Relaxed structures from a DFT study of Y on Cu's site at the 1/2⟨110⟩ 60° dislocation in Cu (Fm-3m)

They can include metastable forms and reference structures, such as a clean host or a free molecule. Learned potentials proposed many of the starting structures, and made any amorphous part.

The defect in the dipole's cell (Cu629Y), relaxed in PBEsol with the first 423 atoms held:
630
Lattice="38.3183 0 -0.6299 1.134 24.7042 0.6525 0 0 7.559" pbc="T T T"
Cu 37.302 9.267 -0.253
Cu 34.447 11.239 -0.177
Cu 31.819 0.883 -0.057
Cu 25.798 4.902 -0.086
Cu 21.376 4.965 -0.121
Cu 16.905 5.121 -0.135
Cu 22.924 6.986 -0.073
Cu 27.272 6.958 -0.053
Cu 31.613 7.018 -0.056
Cu 18.603 7.118 -0.092
Cu 35.933 7.139 -0.117
Cu 33.022 9.123 -0.106
Cu 30.176 11.139 -0.064
Cu 36.321 1.027 0.007
Cu 33.232 2.956 -0.027
Cu 37.722 3.107 0.033
Cu 30.205 4.933 -0.049
Cu 34.618 5.036 -0.019
Cu 24.434 9.028 -0.037
Cu 28.729 9.04 -0.048
Cu 20.152 9.137 -0.045
Cu 1.882 7.311 0.271
Cu 34.638 21.572 0.59
Cu 36.044 23.65 0.636
Cu 2.519 1.179 0.718
Cu 0.779 5.183 0.729
Cu 37.773 19.651 0.664
Cu 39.147 21.733 0.676
Cu 3.948 3.23 0.837
Cu 36.519 17.538 0.844
Cu 7.054 1.239 0.867
Cu 38.01 13.446 0.908
Cu 11.574 1.232 0.953
Cu 8.514 3.272 1.002
Cu 5.376 5.264 1.049
Cu 36.582 11.314 0.997
Cu 35.155 15.408 1.004
Cu 13.071 3.241 1.051
Cu 19.151 5.034 1.129
Cu 14.624 5.216 1.125
Cu 9.965 5.306 1.124
Cu 38.073 7.225 1.056
Cu 35.164 9.186 1.094
Cu 33.741 13.292 1.095
Cu 34.068 0.947 1.237
Cu 31.001 2.902 1.207
Cu 23.59 4.921 1.154
Cu 28.002 4.907 1.194
Cu 32.408 4.977 1.225
Cu 20.756 7.04 1.176
Cu 25.098 6.959 1.198
Cu 29.444 6.98 1.209
Cu 33.777 7.071 1.185
Cu 16.478 7.215 1.163
Cu 8.213 7.37 1.197
Cu 12.332 7.409 1.169
Cu 26.582 9.021 1.222
Cu 22.288 9.067 1.22
Cu 30.876 9.075 1.191
Cu 18.027 9.23 1.212
Cu 13.807 9.441 1.219
Cu 9.595 9.493 1.25
Cu 32.311 11.181 1.15
Cu 35.471 3.026 1.258
Cu 36.843 5.107 1.274
Cu 5.38 9.435 1.33
Cu 6.79 11.538 1.327
Cu 15.279 11.455 1.26
Cu 11.032 11.574 1.276
Cu 8.23 13.638 1.325
Cu 12.496 13.624 1.302
Cu 9.696 15.72 1.333
Cu 13.987 15.659 1.337
Cu 6.839 17.767 1.347
Cu 3.883 19.775 1.335
Cu 2.234 23.81 1.326
Cu 4.005 7.338 1.35
Cu 2.533 11.462 1.442
Cu 3.964 13.57 1.393
Cu 1.111 15.571 1.445
Cu 5.401 15.675 1.358
Cu 2.503 17.683 1.365
Cu 11.186 17.778 1.36
Cu 8.288 19.837 1.367
Cu 12.703 19.811 1.406
Cu 5.296 21.849 1.355
Cu 9.753 21.882 1.421
Cu 6.732 23.905 1.412
Cu 1.119 9.351 1.524
Cu 14.21 21.822 1.469
Cu 11.227 23.913 1.505
Cu 0.26 1.11 1.93
Cu 35.528 19.575 1.856
Cu 36.899 21.653 1.904
Cu 33.785 23.576 1.852
Cu 38.3 23.733 1.927
Cu 1.669 3.186 1.986
Cu 38.663 17.619 2.031
Cu 4.785 1.219 2.052
Cu 9.318 1.248 2.18
Cu 13.827 1.177 2.232
Cu 6.231 3.251 2.2
Cu 3.078 5.236 2.17
Cu 38.716 11.397 2.162
Cu 37.29 15.494 2.156
Cu 34.39 17.446 2.242
Cu 15.343 3.156 2.32
Cu 10.794 3.279 2.294
Cu 37.302 9.267 2.267
Cu 34.447 11.239 2.343
Cu 35.876 13.363 2.262
Cu 25.798 4.902 2.434
Cu 21.376 4.965 2.399
Cu 16.905 5.121 2.384
Cu 7.662 5.286 2.365
Cu 12.299 5.29 2.387
Cu 22.924 6.986 2.447
Cu 18.603 7.118 2.427
Cu 35.933 7.139 2.403
Cu 14.389 7.326 2.424
Cu 10.282 7.41 2.438
Cu 33.022 9.123 2.414
Cu 31.819 0.883 2.463
Cu 36.321 1.027 2.526
Cu 33.232 2.956 2.492
Cu 30.205 4.933 2.47
Cu 34.618 5.036 2.501
Cu 27.272 6.958 2.466
Cu 31.613 7.018 2.463
Cu 6.117 7.343 2.503
Cu 24.434 9.028 2.483
Cu 28.729 9.04 2.472
Cu 20.152 9.137 2.475
Cu 15.915 9.339 2.473
Cu 7.49 9.461 2.54
Cu 11.7 9.499 2.49
Cu 30.176 11.139 2.456
Cu 17.398 11.351 2.517
Cu 13.156 11.537 2.525
Cu 37.722 3.107 2.552
Cu 4.665 11.505 2.634
Cu 8.911 11.566 2.556
Cu 6.098 13.609 2.611
Cu 10.362 13.648 2.569
Cu 14.627 13.561 2.56
Cu 7.548 15.706 2.6
Cu 11.843 15.705 2.593
Cu 4.669 17.732 2.61
Cu 13.359 17.744 2.632
Cu 9.011 17.784 2.611
Cu 1.675 19.72 2.579
Cu 6.086 19.815 2.609
Cu 10.493 19.836 2.647
Cu 3.066 21.799 2.589
Cu 7.524 21.876 2.647
Cu 4.482 23.87 2.623
Cu 3.256 9.406 2.669
Cu 1.828 13.517 2.715
Cu 3.254 15.63 2.651
Cu 11.98 21.866 2.709
Cu 8.982 23.918 2.724
Cu 1.882 7.311 2.79
Cu 13.468 23.881 2.791
Cu 34.638 21.572 3.11
Cu 2.519 1.179 3.238
Cu 0.779 5.183 3.249
Cu 37.773 19.651 3.183
Cu 39.147 21.733 3.195
Cu 36.044 23.65 3.156
Cu 7.054 1.239 3.387
Cu 3.948 3.23 3.357
Cu 38.01 13.446 3.427
Cu 36.519 17.538 3.364
Cu 11.574 1.232 3.472
Cu 8.514 3.272 3.521
Cu 36.582 11.314 3.517
Cu 35.155 15.408 3.524
Cu 13.071 3.241 3.571
Cu 19.151 5.034 3.649
Cu 14.624 5.216 3.644
Cu 5.376 5.264 3.569
Cu 9.965 5.306 3.644
Cu 38.073 7.225 3.576
Cu 35.164 9.186 3.614
Cu 33.741 13.292 3.615
Cu 31.001 2.902 3.727
Cu 23.59 4.921 3.674
Cu 28.002 4.907 3.713
Cu 32.408 4.977 3.744
Cu 20.756 7.04 3.696
Cu 25.098 6.959 3.718
Cu 29.444 6.98 3.729
Cu 33.777 7.071 3.705
Cu 16.478 7.215 3.683
Cu 8.213 7.37 3.717
Cu 12.332 7.409 3.689
Cu 26.582 9.021 3.741
Cu 22.288 9.067 3.739
Cu 30.876 9.075 3.711
Cu 18.027 9.23 3.732
Cu 13.807 9.441 3.739
Cu 32.311 11.181 3.669
Cu 34.068 0.947 3.757
Cu 35.471 3.026 3.777
Cu 36.843 5.107 3.793
Cu 5.38 9.435 3.849
Cu 9.595 9.493 3.769
Cu 6.79 11.538 3.847
Cu 15.279 11.455 3.779
Cu 11.032 11.574 3.796
Cu 8.23 13.638 3.844
Cu 12.496 13.624 3.822
Cu 2.234 23.81 3.846
Cu 4.005 7.338 3.87
Cu 3.964 13.57 3.913
Cu 5.401 15.675 3.878
Cu 9.696 15.72 3.853
Cu 13.987 15.659 3.857
Cu 2.503 17.683 3.885
Cu 6.839 17.767 3.866
Cu 11.186 17.778 3.88
Cu 3.883 19.775 3.854
Cu 8.288 19.837 3.887
Cu 12.703 19.811 3.925
Cu 5.296 21.849 3.875
Cu 9.753 21.882 3.941
Cu 6.732 23.905 3.932
Cu 1.119 9.351 4.043
Cu 2.533 11.462 3.961
Cu 1.111 15.571 3.965
Cu 14.21 21.822 3.989
Cu 11.227 23.913 4.024
Cu 0.26 1.11 4.449
Cu 35.528 19.575 4.376
Cu 36.899 21.653 4.424
Cu 33.785 23.576 4.372
Cu 38.3 23.733 4.447
Cu 1.669 3.186 4.505
Cu 38.663 17.619 4.55
Cu 4.785 1.219 4.571
Cu 9.318 1.248 4.7
Cu 6.231 3.251 4.719
Cu 3.078 5.236 4.69
Cu 38.716 11.397 4.681
Cu 37.29 15.494 4.676
Cu 13.827 1.177 4.751
Cu 15.343 3.156 4.84
Cu 10.794 3.279 4.814
Cu 37.302 9.267 4.786
Cu 35.876 13.363 4.781
Cu 34.39 17.446 4.762
Cu 21.376 4.965 4.919
Cu 16.905 5.121 4.904
Cu 7.662 5.286 4.885
Cu 12.299 5.29 4.907
Cu 18.603 7.118 4.947
Cu 35.933 7.139 4.922
Cu 14.389 7.326 4.943
Cu 33.022 9.123 4.934
Cu 34.447 11.239 4.862
Cu 31.819 0.883 4.982
Cu 36.321 1.027 5.046
Cu 33.232 2.956 5.012
Cu 25.798 4.902 4.953
Cu 30.205 4.933 4.99
Cu 34.618 5.036 5.02
Cu 22.924 6.986 4.966
Cu 27.272 6.958 4.986
Cu 31.613 7.018 4.983
Cu 6.117 7.343 5.022
Cu 10.282 7.41 4.958
Cu 24.434 9.028 5.003
Cu 28.729 9.04 4.992
Cu 20.152 9.137 4.994
Cu 15.915 9.339 4.992
Cu 11.7 9.499 5.01
Cu 30.176 11.139 4.975
Cu 17.398 11.351 5.037
Cu 13.156 11.537 5.045
Cu 37.722 3.107 5.072
Cu 7.49 9.461 5.06
Cu 8.911 11.566 5.076
Cu 6.098 13.609 5.131
Cu 10.362 13.648 5.089
Cu 14.627 13.561 5.08
Cu 7.548 15.706 5.12
Cu 11.843 15.705 5.113
Cu 4.669 17.732 5.129
Cu 9.011 17.784 5.13
Cu 1.675 19.72 5.099
Cu 6.086 19.815 5.129
Cu 3.066 21.799 5.109
Cu 4.482 23.87 5.142
Cu 3.256 9.406 5.188
Cu 4.665 11.505 5.153
Cu 1.828 13.517 5.234
Cu 3.254 15.63 5.17
Cu 13.359 17.744 5.151
Cu 10.493 19.836 5.167
Cu 7.524 21.876 5.167
Cu 11.98 21.866 5.229
Cu 8.982 23.918 5.244
Cu 1.882 7.311 5.31
Cu 13.468 23.881 5.311
Cu 34.638 21.571 5.63
Cu 37.773 19.651 5.703
Cu 39.147 21.733 5.715
Cu 36.044 23.65 5.675
Cu 2.519 1.179 5.758
Cu 0.779 5.183 5.768
Cu 7.054 1.239 5.907
Cu 3.948 3.23 5.877
Cu 38.01 13.446 5.947
Cu 36.519 17.538 5.883
Cu 11.574 1.232 5.992
Cu 8.514 3.272 6.041
Cu 36.582 11.314 6.036
Cu 35.155 15.408 6.043
Cu 13.071 3.241 6.09
Cu 5.376 5.264 6.088
Cu 38.073 7.225 6.096
Cu 35.164 9.186 6.133
Cu 33.741 13.292 6.134
Cu 31.001 2.902 6.247
Cu 23.59 4.921 6.194
Cu 28.002 4.907 6.233
Cu 19.151 5.034 6.168
Cu 14.624 5.216 6.164
Cu 9.965 5.306 6.164
Cu 20.756 7.04 6.215
Cu 25.098 6.959 6.237
Cu 29.444 6.98 6.249
Cu 33.777 7.071 6.224
Cu 16.478 7.215 6.202
Cu 8.213 7.37 6.236
Cu 12.332 7.409 6.209
Cu 30.876 9.075 6.231
Cu 32.311 11.181 6.189
Cu 34.068 0.947 6.277
Cu 35.471 3.026 6.297
Cu 32.408 4.977 6.264
Cu 36.843 5.107 6.313
Cu 26.582 9.021 6.261
Cu 22.288 9.067 6.259
Cu 18.027 9.23 6.251
Cu 13.807 9.441 6.258
Cu 9.595 9.493 6.289
Cu 15.279 11.455 6.299
Cu 11.032 11.574 6.316
Cu 12.496 13.624 6.342
Cu 4.005 7.338 6.389
Cu 5.38 9.435 6.369
Cu 6.79 11.538 6.367
Cu 3.964 13.57 6.433
Cu 8.23 13.638 6.364
Cu 5.401 15.675 6.397
Cu 9.696 15.72 6.373
Cu 13.987 15.659 6.377
Cu 2.503 17.683 6.404
Cu 6.839 17.767 6.386
Cu 11.186 17.778 6.4
Cu 3.883 19.775 6.374
Cu 8.288 19.837 6.406
Cu 12.703 19.811 6.445
Cu 5.296 21.849 6.395
Cu 2.234 23.81 6.365
Cu 2.533 11.462 6.481
Cu 1.111 15.571 6.484
Cu 14.21 21.822 6.509
Cu 9.753 21.882 6.461
Cu 6.732 23.905 6.452
Cu 11.227 23.913 6.544
Cu 1.119 9.351 6.563
Cu 35.528 19.575 6.895
Cu 36.899 21.653 6.944
Cu 33.785 23.576 6.892
Cu 0.26 1.11 6.969
Cu 1.669 3.186 7.025
Cu 38.3 23.733 6.966
Cu 4.785 1.219 7.091
Cu 38.663 17.619 7.07
Cu 9.318 1.248 7.22
Cu 6.231 3.251 7.239
Cu 3.078 5.236 7.209
Cu 38.716 11.397 7.201
Cu 37.29 15.494 7.196
Cu 13.827 1.177 7.271
Cu 10.794 3.279 7.334
Cu 35.876 13.363 7.301
Cu 34.39 17.446 7.281
Cu 15.343 3.156 7.359
Cu 7.662 5.286 7.405
Cu 12.299 5.29 7.426
Cu 6.117 7.343 7.542
Cu 14.389 7.326 7.463
Cu 10.282 7.41 7.478
Cu 15.915 9.339 7.512
Cu 11.7 9.499 7.53
Cu 7.49 9.461 7.58
Cu 17.398 11.351 7.556
Cu 13.156 11.537 7.565
Cu 8.911 11.566 7.595
Cu 10.362 13.648 7.61
Cu 14.627 13.561 7.599
Cu 7.548 15.706 7.64
Cu 11.843 15.705 7.633
Cu 4.669 17.732 7.649
Cu 1.675 19.72 7.619
Cu 6.086 19.815 7.648
Cu 3.066 21.799 7.628
Cu 3.256 9.406 7.708
Cu 4.665 11.505 7.673
Cu 6.098 13.609 7.651
Cu 3.254 15.63 7.69
Cu 13.359 17.744 7.671
Cu 9.011 17.784 7.651
Cu 10.493 19.836 7.686
Cu 7.524 21.876 7.688
Cu 11.98 21.866 7.75
Cu 4.482 23.87 7.662
Cu 1.828 13.517 7.754
Cu 8.982 23.918 7.763
Cu 13.468 23.881 7.83
Cu 18.327 1.008 -0.261
Cu 22.83 0.86 -0.217
Cu 19.848 2.98 -0.182
Cu 27.349 0.858 -0.143
Cu 24.318 2.871 -0.14
Cu 28.781 2.882 -0.08
Cu 31.61 13.24 -0.093
Cu 25.917 11.075 -0.017
Cu 21.64 11.152 -0.006
Cu 23.113 13.154 0.026
Cu 27.365 13.173 -0.008
Cu 28.784 15.28 0.001
Cu 30.177 17.385 0.019
Cu 24.587 15.152 0.057
Cu 26.011 17.302 0.098
Cu 21.884 17.381 0.125
Y 24.064 19.444 0.17
Cu 28.747 19.462 0.209
Cu 20.928 21.584 0.245
Cu 25.689 21.585 0.291
Cu 22.449 23.59 0.337
Cu 33.253 19.514 0.45
Cu 30.121 21.508 0.403
Cu 27.061 23.568 0.412
Cu 31.537 23.539 0.535
Cu 20.578 0.928 1.014
Cu 16.076 1.097 0.986
Cu 25.076 0.828 1.076
Cu 22.088 2.911 1.097
Cu 26.544 2.861 1.149
Cu 17.599 3.066 1.067
Cu 29.578 0.852 1.165
Cu 28.047 11.106 1.226
Cu 29.485 13.206 1.218
Cu 30.898 15.303 1.205
Cu 32.277 17.395 1.155
Cu 23.777 11.088 1.252
Cu 19.514 11.244 1.256
Cu 25.25 13.12 1.275
Cu 20.981 13.25 1.294
Cu 16.752 13.472 1.3
Cu 22.446 15.225 1.329
Cu 26.684 15.237 1.3
Cu 18.244 15.492 1.344
Cu 28.079 17.373 1.338
Cu 23.94 17.117 1.415
Cu 19.791 17.511 1.391
Cu 15.518 17.68 1.382
Cu 17.107 19.689 1.431
Cu 21.513 19.526 1.469
Cu 26.553 19.453 1.461
Cu 18.666 21.677 1.493
Cu 30.973 19.481 1.55
Cu 27.865 21.508 1.603
Cu 23.142 21.581 1.584
Cu 24.728 23.51 1.627
Cu 20.195 23.653 1.576
Cu 15.705 23.821 1.551
Cu 29.278 23.526 1.73
Cu 32.376 21.521 1.764
Cu 22.83 0.85 2.302
Cu 18.325 1.011 2.257
Cu 19.844 2.987 2.333
Cu 27.312 0.817 2.377
Cu 24.318 2.866 2.38
Cu 28.77 2.868 2.441
Cu 31.611 13.24 2.426
Cu 33.023 15.339 2.377
Cu 25.919 11.071 2.502
Cu 21.64 11.154 2.515
Cu 23.113 13.157 2.547
Cu 27.367 13.173 2.515
Cu 28.787 15.284 2.52
Cu 30.169 17.391 2.541
Cu 18.87 13.37 2.558
Cu 24.595 15.134 2.596
Cu 20.356 15.39 2.601
Cu 16.121 15.582 2.601
Cu 21.894 17.412 2.642
Cu 25.988 17.351 2.606
Cu 17.666 17.602 2.65
Cu 28.726 19.462 2.748
Cu 19.301 19.609 2.709
Cu 14.899 19.759 2.679
Cu 16.431 21.758 2.744
Cu 23.881 19.395 2.774
Cu 25.461 21.404 2.776
Cu 20.893 21.597 2.774
Cu 17.945 23.741 2.823
Cu 30.101 21.5 2.927
Cu 26.966 23.47 2.929
Cu 22.436 23.597 2.875
Cu 33.261 19.514 2.967
Cu 31.525 23.534 3.057
Cu 20.565 0.952 3.529
Cu 16.076 1.097 3.507
Cu 25.066 0.808 3.593
Cu 22.089 2.91 3.615
Cu 17.599 3.067 3.587
Cu 29.561 0.838 3.683
Cu 26.541 2.852 3.668
Cu 28.048 11.103 3.745
Cu 29.485 13.208 3.737
Cu 30.898 15.304 3.723
Cu 32.278 17.394 3.671
Cu 23.777 11.091 3.772
Cu 19.515 11.247 3.775
Cu 25.257 13.106 3.796
Cu 20.986 13.262 3.813
Cu 16.752 13.47 3.82
Cu 22.461 15.261 3.849
Cu 26.687 15.26 3.814
Cu 18.244 15.491 3.862
Cu 23.956 17.226 3.888
Cu 28.06 17.385 3.86
Cu 19.798 17.514 3.91
Cu 15.518 17.68 3.901
Cu 26.347 19.427 3.954
Cu 21.565 19.525 3.958
Cu 17.09 19.689 3.952
Cu 23.174 21.493 4.045
Cu 18.655 21.679 4.016
Cu 30.993 19.479 4.065
Cu 27.776 21.452 4.115
Cu 24.71 23.473 4.148
Cu 20.185 23.661 4.096
Cu 15.704 23.821 4.07
Cu 29.237 23.494 4.247
Cu 32.378 21.521 4.281
Cu 22.829 0.855 4.82
Cu 18.325 1.009 4.779
Cu 27.309 0.814 4.895
Cu 24.317 2.869 4.896
Cu 19.846 2.984 4.859
Cu 31.611 13.24 4.946
Cu 33.023 15.34 4.896
Cu 28.769 2.867 4.957
Cu 25.919 11.07 5.026
Cu 21.64 11.155 5.034
Cu 27.368 13.174 5.028
Cu 28.788 15.284 5.037
Cu 23.113 13.161 5.065
Cu 18.871 13.37 5.077
Cu 24.593 15.147 5.078
Cu 20.357 15.39 5.117
Cu 16.122 15.582 5.121
Cu 30.174 17.388 5.054
Cu 23.901 19.365 5.124
Cu 25.991 17.341 5.156
Cu 21.893 17.411 5.169
Cu 17.666 17.602 5.167
Cu 28.744 19.457 5.225
Cu 19.302 19.609 5.207
Cu 14.899 19.759 5.203
Cu 20.893 21.602 5.274
Cu 16.429 21.758 5.266
Cu 22.426 23.621 5.348
Cu 17.945 23.74 5.345
Cu 25.452 21.39 5.353
Cu 30.114 21.499 5.437
Cu 26.959 23.465 5.449
Cu 33.259 19.514 5.49
Cu 31.532 23.534 5.572
Cu 16.077 1.096 6.026
Cu 25.068 0.828 6.109
Cu 20.576 0.931 6.054
Cu 22.088 2.912 6.136
Cu 17.599 3.065 6.107
Cu 29.578 0.851 6.2
Cu 26.543 2.86 6.185
Cu 30.898 15.303 6.244
Cu 32.278 17.394 6.192
Cu 23.777 11.089 6.29
Cu 28.047 11.107 6.265
Cu 19.515 11.245 6.294
Cu 25.25 13.123 6.313
Cu 29.485 13.207 6.257
Cu 20.982 13.252 6.332
Cu 16.752 13.471 6.339
Cu 26.686 15.236 6.328
Cu 22.447 15.231 6.368
Cu 18.244 15.49 6.381
Cu 23.944 17.136 6.365
Cu 28.085 17.368 6.375
Cu 19.79 17.51 6.43
Cu 15.518 17.679 6.421
Cu 26.565 19.435 6.445
Cu 21.515 19.526 6.447
Cu 17.108 19.689 6.472
Cu 23.124 21.609 6.499
Cu 18.664 21.677 6.537
Cu 30.98 19.48 6.585
Cu 27.875 21.496 6.623
Cu 20.194 23.652 6.62
Cu 15.705 23.821 6.59
Cu 24.716 23.51 6.667
Cu 32.38 21.521 6.801
Cu 29.283 23.522 6.761
Cu 33.023 15.34 7.416
Cu 18.865 13.363 7.597
Cu 20.345 15.373 7.638
Cu 16.122 15.582 7.641
Cu 17.664 17.601 7.688
Cu 19.319 19.608 7.737
Cu 14.903 19.759 7.721
Cu 16.431 21.758 7.784
Cu 17.949 23.739 7.864
